Relaxed structures: I4/mmm Y2BiO2(101) on P63mc MgTe(10-10)

4 cells of Y2BiO2(101) on 3 of MgTe(10-10), with [010] along [0001]; the film is strained by −2.0% and −3.6% in the plane and +3.0% along its normal. The learned potential PET-MAD placed the film on the substrate, for up to three pairs of terminations. DFT then relaxed up to 6 Å on each side of the interface, with the rest of the substrate held and the rest of the film rigid, and the same atoms of each slab alone.

The interface (16 Bi, 30 Mg, 32 O, 30 Te and 32 Y atoms), relaxed in r2SCAN+rVV10:
140
Lattice="0 7.4361 0 -13.6631 0 0 0 0 46.08" pbc="T T F"
Te -9.111 4.424 6.562
Te -4.556 4.424 6.562
Te -0.002 4.424 6.562
Mg -13.662 6.939 7.421
Mg -9.107 6.939 7.421
Mg -4.553 6.939 7.421
Mg -11.387 3.749 7.985
Mg -6.833 3.749 7.985
Mg -2.278 3.749 7.985
Te -11.383 0.881 8.119
Te -6.829 0.881 8.119
Te -2.275 0.881 8.119
Te -11.386 4.636 10.689
Te -6.832 4.636 10.689
Te -2.277 4.636 10.689
Mg -11.387 7.42 10.78
Mg -6.833 7.42 10.78
Mg -2.279 7.42 10.78
Te -9.109 0.947 12.034
Te -4.554 0.947 12.034
Te 0 0.947 12.034
Mg -9.109 3.738 12.034
Mg -4.554 3.738 12.034
Mg 0 3.738 12.034
Mg -9.109 0.02 14.663
Mg -4.554 0.02 14.663
Mg 0 0.02 14.663
Te -9.109 4.665 14.663
Te -4.554 4.665 14.663
Te 0 4.665 14.663
Te -11.386 0.947 15.978
Te -6.832 0.947 15.978
Te -2.277 0.947 15.978
Mg -11.386 3.738 15.978
Mg -6.832 3.738 15.978
Mg -2.277 3.738 15.978
Mg -11.386 0.02 18.608
Mg -6.832 0.02 18.608
Mg -2.277 0.02 18.608
Te -11.386 4.665 18.608
Te -6.832 4.665 18.608
Te -2.277 4.665 18.608
Te -9.113 0.998 19.764
Te -4.519 0.954 19.901
Mg -0.019 3.724 19.876
Te -0.017 0.944 19.988
Mg -9.101 3.776 19.963
Mg -4.544 3.758 20.01
Mg -9.132 7.362 22.284
Te -0.28 4.802 22.415
Mg -4.402 7.371 22.48
Mg -0.093 0.167 22.703
Te -9.054 4.608 22.654
Te -4.526 4.587 22.748
Te -6.838 0.748 23.43
Mg -11.601 3.987 23.54
Te -11.23 1.039 23.653
Mg -6.786 3.384 23.89
Te -2.414 0.878 24.29
Mg -2.2 3.812 24.277
O -11.968 4.481 25.371
O -6.237 3.013 25.775
O -6.006 6.426 26.038
O -13.015 0.843 26.101
Y -5.209 0.961 26.109
Y -11.9 6.444 26.312
Y -4.943 4.678 26.431
Y -11.87 2.625 26.468
Y -0.952 0.846 27.494
Y -7.7 2.824 27.633
Y -7.616 6.48 27.602
Y -1.189 4.568 27.718
O -13.552 6.279 27.729
O -6.619 0.971 27.775
O -13.564 2.842 27.79
O -6.547 4.614 27.939
Bi -10.269 0.835 28.604
Bi -3.561 2.62 28.704
Bi -10.277 4.624 28.662
Bi -3.534 6.537 28.776
O -0.393 0.864 29.665
O -7.216 6.494 29.74
O -7.239 2.756 29.752
O -0.443 4.589 29.772
Y -12.979 6.439 30.032
Y -6.107 0.911 30.088
Y -12.98 2.731 30.052
Y -6.09 4.621 30.13
Y -1.988 0.878 31.354
Y -8.82 2.738 31.354
Y -1.988 4.597 31.354
Y -8.82 6.456 31.354
O -7.7 0.89 31.661
O -0.868 2.749 31.661
O -7.7 4.608 31.661
O -0.868 6.467 31.661
Bi -11.433 0.891 32.604
Bi -4.601 2.751 32.604
Bi -11.433 4.609 32.604
Bi -4.601 6.469 32.604
O -1.497 0.901 33.541
O -8.328 2.76 33.541
O -1.497 4.619 33.541
O -8.328 6.478 33.541
Y -7.209 0.911 33.849
Y -0.378 2.77 33.849
Y -7.209 4.629 33.849
Y -0.378 6.488 33.849
Y -3.02 0.904 35.169
Y -9.852 2.763 35.169
Y -3.02 4.622 35.169
Y -9.852 6.481 35.169
O -8.733 0.903 35.48
O -1.901 2.762 35.48
O -8.733 4.621 35.48
O -1.901 6.48 35.48
Bi -12.375 0.901 36.358
Bi -5.544 2.76 36.358
Bi -12.375 4.619 36.358
Bi -5.544 6.478 36.358
O -2.513 0.903 37.415
O -9.345 2.762 37.415
O -2.513 4.621 37.415
O -9.345 6.48 37.415
Y -8.138 0.902 37.622
Y -1.306 2.761 37.622
Y -8.138 4.62 37.622
Y -1.306 6.479 37.622
Y -3.499 0.904 39.321
Y -10.331 2.763 39.321
Y -3.499 4.622 39.321
Y -10.331 6.481 39.321
Bi -12.964 0.893 39.425
Bi -6.133 2.752 39.425
Bi -12.964 4.611 39.425
Bi -6.133 6.47 39.425
O -9.318 0.903 39.524
O -2.486 2.762 39.524
O -9.318 4.621 39.524
O -2.486 6.48 39.524

The strained slab of I4/mmm Y2BiO2(101) alone (16 Bi, 32 O and 32 Y atoms), relaxed in r2SCAN+rVV10:
80
Lattice="0 7.4361 0 -13.6631 0 0 0 0 26.88" pbc="T T F"
O -13.025 0.889 6.67
O -6.194 2.748 6.67
O -13.025 4.607 6.67
O -6.194 6.466 6.67
Y -5.2 0.889 7.167
Y -12.031 2.748 7.168
Y -5.2 4.607 7.167
Y -12.031 6.466 7.168
Y -0.927 0.889 8.39
Y -7.759 2.748 8.39
Y -0.927 4.607 8.39
Y -7.759 6.467 8.39
O -6.667 0.889 8.66
O -13.499 2.748 8.66
O -6.667 4.607 8.66
O -13.499 6.467 8.66
Bi -10.308 0.889 9.253
Bi -3.476 2.748 9.252
Bi -10.308 4.607 9.253
Bi -3.476 6.466 9.252
O -0.399 0.89 10.505
O -7.23 2.749 10.505
O -0.399 4.608 10.505
O -7.23 6.467 10.505
Y -6.107 0.89 10.875
Y -12.938 2.749 10.875
Y -6.107 4.608 10.875
Y -12.938 6.467 10.875
Y -2.01 0.881 12.087
Y -8.842 2.74 12.087
Y -2.01 4.599 12.087
Y -8.842 6.458 12.087
O -7.722 0.892 12.394
O -0.89 2.751 12.394
O -7.722 4.61 12.394
O -0.89 6.469 12.394
Bi -11.455 0.894 13.337
Bi -4.623 2.753 13.337
Bi -11.455 4.612 13.337
Bi -4.623 6.471 13.337
O -1.519 0.903 14.274
O -8.35 2.762 14.274
O -1.519 4.621 14.274
O -8.35 6.48 14.274
Y -7.231 0.913 14.582
Y -0.4 2.772 14.582
Y -7.231 4.631 14.582
Y -0.4 6.49 14.582
Y -3.043 0.906 15.902
Y -9.874 2.765 15.902
Y -3.043 4.624 15.902
Y -9.874 6.483 15.902
O -8.755 0.905 16.212
O -1.924 2.764 16.212
O -8.755 4.623 16.212
O -1.924 6.482 16.212
Bi -12.398 0.903 17.091
Bi -5.566 2.762 17.091
Bi -12.398 4.621 17.091
Bi -5.566 6.48 17.091
O -2.535 0.905 18.148
O -9.367 2.764 18.148
O -2.535 4.623 18.148
O -9.367 6.482 18.148
Y -8.16 0.904 18.355
Y -1.328 2.763 18.355
Y -8.16 4.622 18.355
Y -1.328 6.481 18.355
Y -3.521 0.906 20.054
Y -10.353 2.765 20.054
Y -3.521 4.624 20.054
Y -10.353 6.483 20.054
Bi -12.987 0.896 20.158
Bi -6.155 2.755 20.158
Bi -12.987 4.614 20.158
Bi -6.155 6.473 20.158
O -9.34 0.906 20.257
O -2.509 2.765 20.257
O -9.34 4.624 20.257
O -2.509 6.483 20.257

The strained slab of I4/mmm Y2BiO2(101) alone (16 Bi, 32 O and 32 Y atoms), relaxed in r2SCAN+rVV10:
80
Lattice="0 7.4361 0 -13.6631 0 0 0 0 26.88" pbc="T T F"
Y -8.943 1.113 6.657
O -1.103 1.113 6.675
O -7.935 2.972 6.675
Y -2.112 2.972 6.657
Y -8.943 4.831 6.656
O -1.104 4.831 6.675
O -7.935 6.69 6.675
Y -2.111 6.69 6.656
Bi -4.7 1.111 7.602
Bi -11.532 2.973 7.602
Bi -4.7 4.832 7.602
Bi -11.532 6.689 7.602
O -8.333 1.113 8.68
O -1.502 2.972 8.68
O -8.333 4.831 8.68
O -1.501 6.69 8.68
Y -0.393 1.113 8.904
Y -7.224 2.972 8.904
Y -0.393 4.831 8.904
Y -7.224 6.69 8.904
Y -9.882 1.113 10.315
Y -3.05 2.972 10.315
Y -9.882 4.831 10.314
Y -3.05 6.69 10.314
O -1.903 1.113 10.576
O -8.735 2.972 10.576
O -1.903 4.831 10.576
O -8.735 6.69 10.576
Bi -5.664 1.116 11.59
Bi -12.495 2.975 11.59
Bi -5.664 4.834 11.59
Bi -12.495 6.693 11.59
O -9.368 1.116 12.47
O -2.537 2.975 12.47
O -9.368 4.833 12.47
O -2.537 6.693 12.47
Y -1.418 1.105 12.778
Y -8.25 2.964 12.778
Y -1.418 4.823 12.778
Y -8.25 6.682 12.778
Y -10.904 1.138 14.101
Y -4.073 2.997 14.101
Y -10.904 4.856 14.101
Y -4.073 6.715 14.101
O -2.953 1.126 14.408
O -9.784 2.985 14.408
O -2.953 4.844 14.408
O -9.784 6.703 14.408
Bi -6.686 1.125 15.351
Bi -13.517 2.984 15.351
Bi -6.686 4.843 15.351
Bi -13.517 6.702 15.351
O -10.432 1.128 16.297
O -3.6 2.987 16.297
O -10.432 4.846 16.297
O -3.6 6.705 16.297
Y -2.435 1.129 16.559
Y -9.266 2.988 16.559
Y -2.435 4.846 16.559
Y -9.266 6.706 16.559
Y -11.902 1.127 18.003
Y -5.071 2.986 18.003
Y -11.902 4.845 18.003
Y -5.071 6.704 18.003
O -3.952 1.128 18.213
O -10.784 2.987 18.213
O -3.952 4.846 18.213
O -10.784 6.706 18.213
Bi -7.599 1.133 19.091
Bi -0.768 2.992 19.091
Bi -7.599 4.851 19.091
Bi -0.768 6.71 19.091
O -11.142 1.129 20.219
Y -3.278 1.129 20.21
Y -10.11 2.988 20.21
O -4.31 2.989 20.219
O -11.142 4.848 20.219
Y -3.278 4.847 20.21
Y -10.11 6.707 20.21
O -4.31 6.707 20.219

The interface (16 Bi, 30 Mg, 32 O, 30 Te and 32 Y atoms), relaxed in r2SCAN+rVV10:
140
Lattice="0 7.4361 0 -13.6631 0 0 0 0 48" pbc="T T F"
Te -9.111 4.424 7.188
Te -4.556 4.424 7.188
Te -0.002 4.424 7.188
Mg -13.662 6.939 8.047
Mg -9.107 6.939 8.047
Mg -4.553 6.939 8.047
Mg -11.387 3.749 8.61
Mg -6.833 3.749 8.61
Mg -2.278 3.749 8.61
Te -11.383 0.881 8.745
Te -6.829 0.881 8.745
Te -2.275 0.881 8.745
Te -11.386 4.636 11.315
Te -6.832 4.636 11.315
Te -2.277 4.636 11.315
Mg -11.387 7.42 11.406
Mg -6.833 7.42 11.406
Mg -2.279 7.42 11.406
Te -9.109 0.947 12.66
Te -4.554 0.947 12.66
Te 0 0.947 12.66
Mg -9.109 3.738 12.66
Mg -4.554 3.738 12.66
Mg 0 3.738 12.66
Mg -9.109 0.02 15.289
Mg -4.554 0.02 15.289
Mg 0 0.02 15.289
Te -9.109 4.665 15.289
Te -4.554 4.665 15.289
Te 0 4.665 15.289
Te -11.386 0.947 16.604
Te -6.832 0.947 16.604
Te -2.277 0.947 16.604
Mg -11.386 3.738 16.604
Mg -6.832 3.738 16.604
Mg -2.277 3.738 16.604
Mg -11.386 0.02 19.233
Mg -6.832 0.02 19.233
Mg -2.277 0.02 19.233
Te -11.386 4.665 19.233
Te -6.832 4.665 19.233
Te -2.277 4.665 19.233
Te -9.104 1.001 20.422
Te -4.56 0.943 20.518
Te -0.004 0.985 20.475
Mg -9.13 3.78 20.536
Mg -4.516 3.735 20.556
Mg -0.028 3.789 20.718
Mg -9.139 0.048 22.995
Mg -4.554 7.411 23.128
Mg -0.069 7.416 23.057
Te -4.353 4.62 23.236
Te -9.162 4.687 23.205
Te -0.19 4.641 23.484
Mg -6.76 3.521 23.771
Te -11.419 0.906 24.212
Te -6.883 0.858 24.333
Te -2.296 0.939 24.342
Mg -11.453 3.637 24.416
Mg -2.418 3.553 25.221
O -1.57 3.21 26.979
Y -0.709 1.12 27.099
O -8.353 4.81 27.227
Bi -4.721 4.951 27.151
O -8.352 1.204 27.331
O -1.456 6.591 27.271
Y -7.419 6.741 27.287
Bi -11.52 6.875 27.26
Bi -4.683 1.092 27.381
Bi -11.556 2.799 27.36
Y -7.272 2.993 27.557
Y -0.297 4.887 27.615
Y -9.544 1.135 29.144
Y -2.751 3.025 29.064
Y -9.572 4.873 29.086
Y -2.689 6.724 29.076
O -1.507 1.208 29.175
O -1.54 4.828 29.349
O -8.36 6.706 29.292
O -8.403 3.025 29.38
Bi -5.3 4.851 30.169
Bi -5.279 1.16 30.318
Bi -12.132 6.71 30.282
Bi -12.145 3.042 30.359
O -2.137 3.006 31.214
O -8.946 4.876 31.242
O -2.108 6.739 31.219
O -8.921 1.145 31.269
Y -1.007 1.164 31.436
Y -7.821 3.018 31.518
Y -0.997 4.867 31.512
Y -7.819 6.718 31.48
Y -10.467 1.145 32.843
Y -3.635 3.004 32.843
Y -10.467 4.863 32.843
Y -3.635 6.722 32.843
O -2.515 1.157 33.15
O -9.347 3.016 33.15
O -2.515 4.875 33.15
O -9.347 6.734 33.15
Bi -6.248 1.158 34.093
Bi -13.08 3.017 34.093
Bi -6.248 4.876 34.093
Bi -13.08 6.735 34.093
O -9.975 1.167 35.03
O -3.143 3.026 35.03
O -9.975 4.885 35.03
O -3.143 6.744 35.03
Y -2.025 1.178 35.337
Y -8.856 3.037 35.337
Y -2.025 4.896 35.337
Y -8.856 6.755 35.337
Y -11.592 1.17 36.534
Y -4.76 3.029 36.534
Y -11.592 4.888 36.534
Y -4.76 6.747 36.534
O -3.643 1.168 36.944
O -10.475 3.027 36.944
O -3.643 4.887 36.944
O -10.475 6.746 36.944
Bi -7.419 1.163 38.154
Bi -0.587 3.022 38.154
Bi -7.419 4.881 38.154
Bi -0.587 6.74 38.154
O -11.099 1.168 38.8
O -4.267 3.027 38.8
O -11.099 4.886 38.8
O -4.267 6.745 38.8
Y -3.178 1.167 39.079
Y -10.01 3.026 39.079
Y -3.178 4.885 39.079
Y -10.01 6.744 39.079
Y -12.545 1.169 40.325
Y -5.714 3.029 40.325
Y -12.545 4.888 40.325
Y -5.714 6.747 40.325
O -4.716 1.169 40.797
O -11.548 3.027 40.797
O -4.716 4.887 40.797
O -11.548 6.746 40.797

The strained slab of I4/mmm Y2BiO2(101) alone (16 Bi, 32 O and 32 Y atoms), relaxed in r2SCAN+rVV10:
80
Lattice="0 7.4361 0 -13.6631 0 0 0 0 26.88" pbc="T T F"
O -8.308 1.151 6.723
Bi -4.666 1.152 6.723
Bi -11.497 3.011 6.723
O -1.477 3.01 6.723
O -8.308 4.869 6.723
Bi -4.666 4.87 6.723
Bi -11.497 6.729 6.723
O -1.477 6.728 6.723
Y -0.473 1.151 6.974
Y -7.304 3.01 6.974
Y -0.473 4.869 6.974
Y -7.304 6.728 6.974
Y -9.59 1.151 8.551
Y -2.759 3.01 8.551
Y -9.59 4.869 8.551
Y -2.759 6.728 8.551
O -1.587 1.151 8.811
O -8.418 3.01 8.811
O -1.587 4.869 8.811
O -8.419 6.728 8.811
Bi -5.36 1.151 9.677
Bi -12.191 3.01 9.677
Bi -5.36 4.869 9.678
Bi -12.191 6.728 9.677
O -9.002 1.151 10.713
O -2.17 3.01 10.713
O -9.002 4.869 10.713
O -2.17 6.728 10.713
Y -1.048 1.151 10.966
Y -7.88 3.01 10.966
Y -1.048 4.869 10.966
Y -7.88 6.728 10.966
Y -10.526 1.142 12.306
Y -3.695 3.001 12.306
Y -10.526 4.86 12.306
Y -3.695 6.719 12.306
O -2.575 1.154 12.613
O -9.406 3.013 12.613
O -2.575 4.872 12.613
O -9.406 6.731 12.613
Bi -6.308 1.155 13.556
Bi -13.139 3.014 13.556
Bi -6.308 4.873 13.556
Bi -13.139 6.732 13.556
O -10.035 1.164 14.493
O -3.203 3.024 14.493
O -10.035 4.883 14.493
O -3.203 6.742 14.493
Y -2.084 1.175 14.8
Y -8.916 3.034 14.8
Y -2.084 4.893 14.8
Y -8.916 6.752 14.8
Y -11.652 1.167 15.997
Y -4.82 3.026 15.997
Y -11.652 4.885 15.997
Y -4.82 6.744 15.997
O -3.703 1.166 16.407
O -10.535 3.025 16.407
O -3.703 4.884 16.407
O -10.535 6.743 16.407
Bi -7.478 1.16 17.617
Bi -0.647 3.019 17.617
Bi -7.478 4.878 17.617
Bi -0.647 6.738 17.617
O -11.159 1.165 18.263
O -4.327 3.024 18.263
O -11.159 4.883 18.263
O -4.327 6.742 18.263
Y -3.238 1.164 18.543
Y -10.069 3.023 18.543
Y -3.238 4.883 18.543
Y -10.069 6.742 18.543
Y -12.605 1.167 19.788
Y -5.773 3.026 19.788
Y -12.605 4.885 19.788
Y -5.773 6.744 19.788
O -4.776 1.166 20.26
O -11.607 3.025 20.26
O -4.776 4.884 20.26
O -11.607 6.743 20.26
